Relaxed structures from a DFT study of CHNH adsorbed on Hf/N-terminated HfN(100)

They can include metastable forms and reference structures, such as a clean host or a free molecule. Learned potentials proposed many of the starting structures, and made any amorphous part.

A slab (CH2Hf40N41), relaxed in rev-vdW-DF2 with the first 40 atoms held:
84
Lattice="10.1277 0 0 0 10.1277 0 0 0 22.5" pbc="T T F"
N 0.01 0 6
Hf 5.074 0 6
N 3.048 1.013 6
Hf 8.112 1.013 6
Hf 1.023 2.026 6
N 6.087 2.026 6
Hf 4.061 3.038 6
N 9.125 3.038 6
N 2.035 4.051 6
Hf 7.099 4.051 6
Hf 0.01 5.064 6
N 5.074 5.064 6
Hf 3.048 6.077 6
N 8.112 6.077 6
N 1.023 7.089 6
Hf 6.087 7.089 6
N 4.061 8.102 6
Hf 9.125 8.102 6
Hf 2.035 9.115 6
N 7.099 9.115 6
Hf 0.01 0 8.265
N 5.074 0 8.265
Hf 3.048 1.013 8.265
N 8.112 1.013 8.265
N 1.023 2.026 8.265
Hf 6.087 2.026 8.265
N 4.061 3.038 8.265
Hf 9.125 3.038 8.265
Hf 2.035 4.051 8.265
N 7.099 4.051 8.265
N 0.01 5.064 8.265
Hf 5.074 5.064 8.265
N 3.048 6.077 8.265
Hf 8.112 6.077 8.265
Hf 1.023 7.089 8.265
N 6.087 7.089 8.265
Hf 4.061 8.102 8.265
N 9.125 8.102 8.265
N 2.035 9.115 8.265
Hf 7.099 9.115 8.265
Hf 8.114 1.02 10.525
Hf 1.024 2.019 10.527
Hf 4.075 3.056 10.534
Hf 7.081 4.06 10.534
Hf 0.01 5.059 10.524
Hf 3.078 6.081 10.525
Hf 6.06 7.075 10.525
Hf 9.124 8.106 10.524
Hf 2.052 9.107 10.534
Hf 5.061 10.111 10.534
N 3.053 1.016 10.565
N 6.084 2.022 10.565
N 9.121 3.041 10.554
N 2.042 4.056 10.568
N 5.073 5.067 10.569
N 8.105 6.081 10.565
N 1.031 7.083 10.56
N 4.063 8.098 10.573
N 7.093 9.109 10.561
N 0.014 10.125 10.551
Hf 0.01 0 12.708
Hf 3.047 1.011 12.717
Hf 6.09 2.025 12.718
Hf 9.127 3.037 12.709
Hf 2.03 4.046 12.716
N 3.007 6.071 12.732
Hf 8.119 6.073 12.714
Hf 1.016 7.093 12.706
N 6.124 7.111 12.732
Hf 7.105 9.119 12.707
N 5.079 0.004 12.857
N 8.113 1.016 12.85
N 1.026 2.022 12.854
N 4.059 3.027 12.853
N 7.105 4.046 12.855
N 0.013 5.064 12.851
Hf 5.072 5.074 12.905
Hf 4.064 8.089 12.874
N 9.12 8.102 12.85
N 2.031 9.113 12.86
C 4.758 6.009 15.012
N 4.338 7.266 14.968
H 4.186 7.723 15.878
H 4.895 5.608 16.039

A slab (CH2Hf40N41), relaxed in rev-vdW-DF2 with the first 40 atoms held:
84
Lattice="10.1277 0 0 0 10.1277 0 0 0 22.5" pbc="T T F"
N 0.01 0 6
Hf 5.074 0 6
N 3.048 1.013 6
Hf 8.112 1.013 6
Hf 1.023 2.026 6
N 6.087 2.026 6
Hf 4.061 3.038 6
N 9.125 3.038 6
N 2.035 4.051 6
Hf 7.099 4.051 6
Hf 0.01 5.064 6
N 5.074 5.064 6
Hf 3.048 6.077 6
N 8.112 6.077 6
N 1.023 7.089 6
Hf 6.087 7.089 6
N 4.061 8.102 6
Hf 9.125 8.102 6
Hf 2.035 9.115 6
N 7.099 9.115 6
Hf 0.01 0 8.265
N 5.074 0 8.265
Hf 3.048 1.013 8.265
N 8.112 1.013 8.265
N 1.023 2.026 8.265
Hf 6.087 2.026 8.265
N 4.061 3.038 8.265
Hf 9.125 3.038 8.265
Hf 2.035 4.051 8.265
N 7.099 4.051 8.265
N 0.01 5.064 8.265
Hf 5.074 5.064 8.265
N 3.048 6.077 8.265
Hf 8.112 6.077 8.265
Hf 1.023 7.089 8.265
N 6.087 7.089 8.265
Hf 4.061 8.102 8.265
N 9.125 8.102 8.265
N 2.035 9.115 8.265
Hf 7.099 9.115 8.265
Hf 8.091 1.032 10.527
Hf 1.03 2.017 10.523
Hf 4.063 3.015 10.539
Hf 7.085 4.042 10.545
Hf 10.123 5.051 10.537
Hf 3.061 6.108 10.531
N 8.092 6.079 10.545
Hf 6.058 7.097 10.524
Hf 9.137 8.086 10.512
Hf 2.081 9.128 10.536
N 7.114 9.108 10.55
Hf 5.058 10.121 10.459
N 3.047 1.018 10.609
N 6.082 2.025 10.623
N 9.122 3.029 10.56
N 2.037 4.059 10.581
N 5.067 5.062 10.584
N 1.034 7.09 10.558
N 4.065 8.105 10.61
N 0.008 10.121 10.571
N 5.205 10.074 12.534
Hf 9.09 3.05 12.717
Hf 2.008 4.048 12.719
Hf 5.07 5.098 12.731
Hf 8.128 6.069 12.695
Hf 1.007 7.075 12.705
Hf 7.136 9.084 12.686
Hf 0.005 10.127 12.709
N 4.037 3.134 12.787
N 3.05 6.103 12.832
N 6.079 7.105 12.841
N 9.132 8.102 12.845
N 1.956 9.077 12.769
Hf 3.084 1.007 12.89
N 8.088 1.007 12.854
Hf 5.983 1.942 12.91
N 1.032 2.012 12.854
N 7.067 4.031 12.857
N 0.005 5.052 12.873
Hf 4.074 8.283 13.003
N 4.648 1.038 14.626
C 4.023 9.868 14.679
H 4.341 1.633 15.408
H 3.303 9.829 15.525
